Relaxed structures: Zn(0001) on TaC(110) (rock salt structure)

The metal film is strained to fit the substrate, and the learned potential PET-MAD placed it. DFT then relaxed the substrate's upper half and the film's two nearest planes, with the rest of the film rigid.

The interface (30 C, 30 Ta and 48 Zn atoms), relaxed in r2SCAN+rVV10:
108
Lattice="-6.2993 4.4543 0 -3.1496 -8.9085 0 0 0 28.4257" pbc="T T F"
C -6.299 -6.68 5.5
C -3.149 -6.68 5.5
C -6.299 -2.226 5.5
C -3.149 -2.226 5.5
C -6.299 2.229 5.5
Ta -3.149 -8.906 5.689
Ta -6.299 -4.452 5.689
Ta -3.149 -4.452 5.689
Ta -6.299 0.002 5.689
Ta -3.149 0.002 5.689
Ta -4.724 -6.679 6.974
Ta -7.873 -2.225 6.974
Ta -4.724 -2.225 6.974
Ta -1.574 -2.225 6.974
Ta -4.724 2.229 6.974
C -7.874 -4.453 7.067
C -4.724 -4.453 7.067
C -1.574 -4.453 7.067
C -4.724 0.002 7.067
C -1.574 0.002 7.067
C -3.15 -6.681 8.652
Ta -6.299 -4.454 8.652
Ta -3.15 -4.454 8.652
C -6.299 -2.227 8.652
C -3.15 -2.227 8.652
Ta -6.299 0 8.652
Ta -3.15 0 8.652
Ta 0 0 8.652
C -6.299 2.227 8.652
C -3.15 2.227 8.652
C -7.868 -4.456 10.212
C -4.72 -4.455 10.214
C -1.574 -4.451 10.223
C -4.727 0.001 10.22
C -1.579 0.002 10.226
Ta -4.727 -6.697 10.278
Ta -7.873 -2.232 10.256
Ta -4.721 -2.216 10.272
Ta -1.577 -2.212 10.275
Ta -4.722 2.225 10.263
C -6.291 -6.684 11.831
C -3.158 -6.676 11.832
Ta -6.279 -4.471 11.828
Ta -3.152 -4.451 11.847
Ta -9.433 -4.449 11.848
C -6.285 -2.232 11.812
C -3.155 -2.226 11.848
C -6.302 2.229 11.822
Ta -6.302 0.004 11.855
Ta -3.176 0.006 11.874
Ta -7.856 -2.271 13.249
Ta -4.731 -6.72 13.323
C -7.897 -4.457 13.343
C -4.716 -4.454 13.327
Ta -4.751 -2.232 13.301
Ta -1.555 -2.15 13.288
C -7.859 -0.01 13.324
C -1.582 0.009 13.342
Ta -4.732 2.248 13.257
C -4.72 -0.014 13.409
Zn -3.016 -4.679 14.711
Zn -6.399 -4.484 14.767
Zn -6.407 0.378 14.846
Zn -1.648 0.164 15.393
Zn -4.105 -0.682 15.531
Zn -8.894 -2.91 15.705
Zn -6.515 -2.007 15.728
Zn -5.941 3.004 15.685
Zn -3.676 1.861 15.797
Zn -2.039 -2.452 15.992
Zn -4.659 -5.914 16.114
Zn -4.433 -3.251 16.099
Zn -7.123 -0.286 17.505
Zn -3.456 -8.63 17.77
Zn -7.646 -5.626 18.014
Zn -2.681 -0.765 17.993
Zn -7.407 -3.012 18.065
Zn -4.779 0.707 18.11
Zn -5.535 -7.125 18.227
Zn -3.116 -5.979 18.219
Zn -5.316 -4.502 18.216
Zn -2.901 -3.401 18.242
Zn -5.082 -1.838 18.164
Zn -6.849 2.173 18.239
Zn -4.662 -5.869 20.447
Zn -2.3 -4.755 20.447
Zn -6.762 -4.384 20.447
Zn -4.4 -3.271 20.447
Zn -8.861 -2.9 20.447
Zn -2.037 -2.157 20.447
Zn -6.499 -1.786 20.447
Zn -4.137 -0.672 20.447
Zn -1.775 0.441 20.447
Zn -6.237 0.812 20.447
Zn -3.875 1.926 20.447
Zn -5.974 3.411 20.447
Zn -3.437 -8.591 22.818
Zn -5.537 -7.106 22.818
Zn -3.175 -5.993 22.818
Zn -7.637 -5.622 22.818
Zn -5.274 -4.508 22.818
Zn -2.912 -3.394 22.818
Zn -7.374 -3.023 22.818
Zn -5.012 -1.91 22.818
Zn -2.65 -0.796 22.818
Zn -7.112 -0.425 22.818
Zn -4.749 0.689 22.818
Zn -6.849 2.173 22.818

The substrate's slab alone (30 C and 30 Ta atoms), relaxed in r2SCAN+rVV10:
60
Lattice="-6.2993 4.4543 0 -3.1496 -8.9085 0 0 0 28.4257" pbc="T T F"
C -6.299 -6.68 5.5
C -3.149 -6.68 5.5
C -6.299 -2.226 5.5
C -3.149 -2.226 5.5
C -6.299 2.229 5.5
Ta -3.149 -8.906 5.689
Ta -6.299 -4.452 5.689
Ta -3.149 -4.452 5.689
Ta -6.299 0.002 5.689
Ta -3.149 0.002 5.689
Ta -4.724 -6.679 6.974
Ta -7.873 -2.225 6.974
Ta -4.724 -2.225 6.974
Ta -1.574 -2.225 6.974
Ta -4.724 2.229 6.974
C -7.874 -4.453 7.067
C -4.724 -4.453 7.067
C -1.574 -4.453 7.067
C -4.724 0.002 7.067
C -1.574 0.002 7.067
C -3.15 -6.681 8.652
Ta -6.299 -4.454 8.652
Ta -3.15 -4.454 8.652
C -6.299 -2.227 8.652
C -3.15 -2.227 8.652
Ta -6.299 0 8.652
Ta -3.15 0 8.652
Ta 0 0 8.652
C -6.299 2.227 8.652
C -3.15 2.227 8.652
C -7.874 -4.455 10.231
C -4.724 -4.455 10.231
C -1.575 -4.455 10.231
C -4.724 -0.001 10.231
C -1.575 -0.001 10.231
Ta -4.724 -6.682 10.258
Ta -7.874 -2.228 10.258
Ta -4.724 -2.228 10.258
Ta -1.575 -2.228 10.258
Ta -4.724 2.226 10.258
C -3.15 -6.681 11.827
C -6.299 -2.227 11.827
C -3.15 -2.227 11.827
C -6.299 2.227 11.827
C -3.15 2.227 11.827
Ta -6.299 -4.454 11.911
Ta -3.15 -4.454 11.911
Ta -6.299 0 11.911
Ta -3.15 0 11.911
Ta 0 0 11.911
Ta -4.725 -6.681 13.206
Ta -7.874 -2.227 13.206
Ta -4.725 -2.227 13.206
Ta -1.575 -2.227 13.206
Ta -4.725 2.227 13.206
C -7.874 -4.455 13.395
C -4.725 -4.455 13.395
C -1.575 -4.455 13.395
C -4.725 0 13.395
C -1.575 0 13.395

The strained film alone (48 Zn atoms), relaxed in r2SCAN+rVV10:
48
Lattice="-6.2993 4.4543 0 -3.1496 -8.9085 0 0 0 28.4257" pbc="T T F"
Zn -4.455 -6.235 15.682
Zn -2.093 -5.122 15.682
Zn -6.555 -4.751 15.682
Zn -4.193 -3.637 15.682
Zn -8.655 -3.266 15.682
Zn -1.831 -2.524 15.682
Zn -6.293 -2.152 15.682
Zn -3.93 -1.039 15.682
Zn -1.568 0.075 15.682
Zn -6.03 0.446 15.682
Zn -3.668 1.559 15.682
Zn -5.768 3.044 15.682
Zn -2.971 -6.357 18.107
Zn -5.071 -4.872 18.107
Zn -2.709 -3.759 18.107
Zn -7.171 -3.387 18.107
Zn -4.808 -2.274 18.107
Zn -2.446 -1.16 18.107
Zn -6.908 -0.789 18.107
Zn -0.084 -0.047 18.107
Zn -4.546 0.325 18.107
Zn -2.184 1.438 18.107
Zn -6.646 1.809 18.107
Zn -4.283 2.923 18.107
Zn -4.45 -6.233 20.418
Zn -2.087 -5.12 20.418
Zn -6.549 -4.749 20.418
Zn -4.187 -3.635 20.418
Zn -8.649 -3.264 20.418
Zn -1.825 -2.522 20.418
Zn -6.287 -2.15 20.418
Zn -3.925 -1.037 20.418
Zn -1.562 0.077 20.418
Zn -6.024 0.448 20.418
Zn -3.662 1.562 20.418
Zn -5.762 3.046 20.418
Zn -2.962 -6.357 22.788
Zn -5.062 -4.872 22.788
Zn -2.7 -3.759 22.788
Zn -7.162 -3.388 22.788
Zn -4.8 -2.274 22.788
Zn -2.437 -1.161 22.788
Zn -6.899 -0.789 22.788
Zn -0.075 -0.047 22.788
Zn -4.537 0.324 22.788
Zn -2.175 1.438 22.788
Zn -6.637 1.809 22.788
Zn -4.275 2.923 22.788
